Relaxed surfaces of MoSc3N4 (C2/m)

Miller indices refer to the conventional cell with roughly a = 10.4 Å, b = 3.1 Å, c = 5.4 Å, beta = 100.0°. A slab's termination, or an adsorbate's site, needn't be the most stable one. Unless it was free, the lattice is the bulk crystal's, which may come from another functional.

A (31-1) slab (10 Mo, 40 N and 30 Sc atoms), relaxed in r2SCAN with the first 16 atoms held:
80
Lattice="7.0241 0 0 -1.4166 11.2454 0 0 0 23.7947" pbc="T T F"
Sc 2.113 0.696 11.887
N 4.233 1.39 11.896
Sc 6.333 2.109 11.897
N 1.409 2.829 11.899
Sc 3.53 3.523 11.908
N 5.632 4.225 11.905
Mo 0.711 4.921 11.897
N 2.814 5.616 11.89
Sc 4.917 6.319 11.887
N 0.013 7.013 11.896
Sc 2.113 7.732 11.897
N 4.213 8.452 11.899
Sc -0.691 9.146 11.908
N 1.412 9.848 11.905
Mo 3.515 10.543 11.897
N -1.406 11.239 11.89
N 2.76 5.612 7.388
N 5.563 11.235 7.388
N 4.145 1.375 7.503
Sc 6.313 2.097 7.496
N 1.371 2.726 7.483
Sc 3.487 3.476 7.486
N 5.553 4.263 7.482
Sc 0.65 4.95 7.506
N -0.075 6.997 7.503
Sc 2.093 7.72 7.496
N 4.175 8.349 7.483
Sc -0.733 9.099 7.486
N 1.333 9.886 7.482
Sc 3.454 10.573 7.506
Mo 1.924 0.651 7.739
Mo 4.728 6.273 7.739
Mo 0.113 0.036 9.561
N 3.518 3.533 9.643
Mo 2.916 5.659 9.561
N -0.702 9.156 9.643
N 2.15 0.714 9.729
Sc 4.247 1.398 9.683
N 6.339 2.106 9.654
Sc 1.411 2.851 9.694
Sc 5.623 4.209 9.695
N 0.749 4.947 9.659
N 4.953 6.336 9.729
Sc 0.026 7.02 9.683
N 2.119 7.729 9.654
Sc 4.215 8.473 9.694
Sc 1.403 9.832 9.695
N 3.553 10.569 9.659
Sc 0.019 0.01 14.099
Sc 4.231 1.368 14.101
N 6.328 2.112 14.141
Sc 1.396 2.821 14.111
N 3.493 3.505 14.066
N 0.673 4.895 14.136
Sc 2.823 5.632 14.099
Sc 0.011 6.991 14.101
N 2.107 7.735 14.141
Sc 4.199 8.444 14.111
N -0.727 9.128 14.066
N 3.477 10.518 14.136
N 2.124 0.686 14.152
Mo 5.53 4.182 14.234
N 4.928 6.308 14.152
Mo 1.31 9.805 14.234
Mo 3.718 3.568 16.056
Mo -0.502 9.191 16.056
Sc 2.155 0.743 16.309
N 4.271 1.492 16.312
Sc 6.353 2.122 16.298
N 1.498 2.844 16.292
Sc 0.772 4.891 16.289
N 2.893 5.578 16.313
Sc 4.959 6.366 16.309
N 0.051 7.115 16.312
Sc 2.133 7.744 16.298
N 4.301 8.467 16.292
Sc 3.575 10.514 16.289
N -1.327 11.201 16.313
N 5.687 4.229 16.406
N 1.466 9.852 16.406

A (101) slab (10 Mo, 40 N and 30 Sc atoms), relaxed in r2SCAN with the first 16 atoms held:
80
Lattice="6.2589 0 0 3.1419 12.5935 0 0 0 23.828" pbc="T T F"
Sc 1.568 1.571 11.914
Sc 4.697 1.571 11.914
N 3.132 3.146 11.896
N 6.262 3.146 11.896
Sc 1.57 4.734 11.909
Sc 4.7 4.734 11.909
N 3.136 6.303 11.908
N 6.266 6.303 11.908
Mo 4.704 7.868 11.914
Mo 7.833 7.868 11.914
N 3.142 9.432 11.92
N 6.271 9.432 11.92
Sc 4.708 11.002 11.919
Sc 7.837 11.002 11.919
N 3.146 12.59 11.932
N 6.275 12.59 11.932
Sc 1.569 1.521 7.513
Sc 4.698 1.521 7.513
N 3.138 3.112 7.492
N 6.267 3.112 7.492
Sc 1.577 4.709 7.511
Sc 4.706 4.709 7.511
N 3.142 6.292 7.478
N 6.272 6.292 7.478
Sc 4.707 7.895 7.508
Sc 7.837 7.895 7.508
N 3.146 9.484 7.467
N 6.276 9.484 7.467
N 3.145 12.525 7.48
N 6.275 12.525 7.48
Mo 4.71 10.995 7.675
Mo 7.84 10.995 7.675
Sc 3.13 0.025 9.709
Sc 6.259 0.025 9.709
N 1.572 1.57 9.66
N 4.701 1.57 9.66
Mo 3.144 3.133 9.681
Mo 6.274 3.133 9.681
N 1.576 4.698 9.664
N 4.705 4.698 9.664
Sc 3.139 6.274 9.689
Sc 6.269 6.274 9.689
N 4.706 7.86 9.689
N 7.836 7.86 9.689
Sc 3.143 9.412 9.715
Sc 6.273 9.412 9.715
N 4.706 11.011 9.706
N 7.836 11.011 9.706
Mo 3.121 0.008 14.147
Mo 6.25 0.008 14.147
Sc 3.136 3.117 14.119
Sc 6.265 3.117 14.119
N 1.572 4.724 14.122
N 4.701 4.724 14.122
Sc 3.135 6.324 14.113
Sc 6.264 6.324 14.113
N 4.701 7.875 14.139
N 7.83 7.875 14.139
Sc 3.139 9.462 14.139
Sc 6.268 9.462 14.139
N 1.564 1.572 14.168
N 4.694 1.572 14.168
N 4.702 11.037 14.164
N 7.831 11.037 14.164
Mo 1.568 4.74 16.153
Mo 4.697 4.74 16.153
N 3.128 0.03 16.336
N 6.257 0.03 16.336
Sc 1.567 1.621 16.315
Sc 4.696 1.621 16.315
N 3.132 3.21 16.348
N 6.262 3.21 16.348
Sc 4.7 7.841 16.32
Sc 7.829 7.841 16.32
N 3.136 9.443 16.35
N 6.265 9.443 16.35
Sc 4.701 11.027 16.317
Sc 7.831 11.027 16.317
N 3.132 6.251 16.361
N 6.261 6.251 16.361
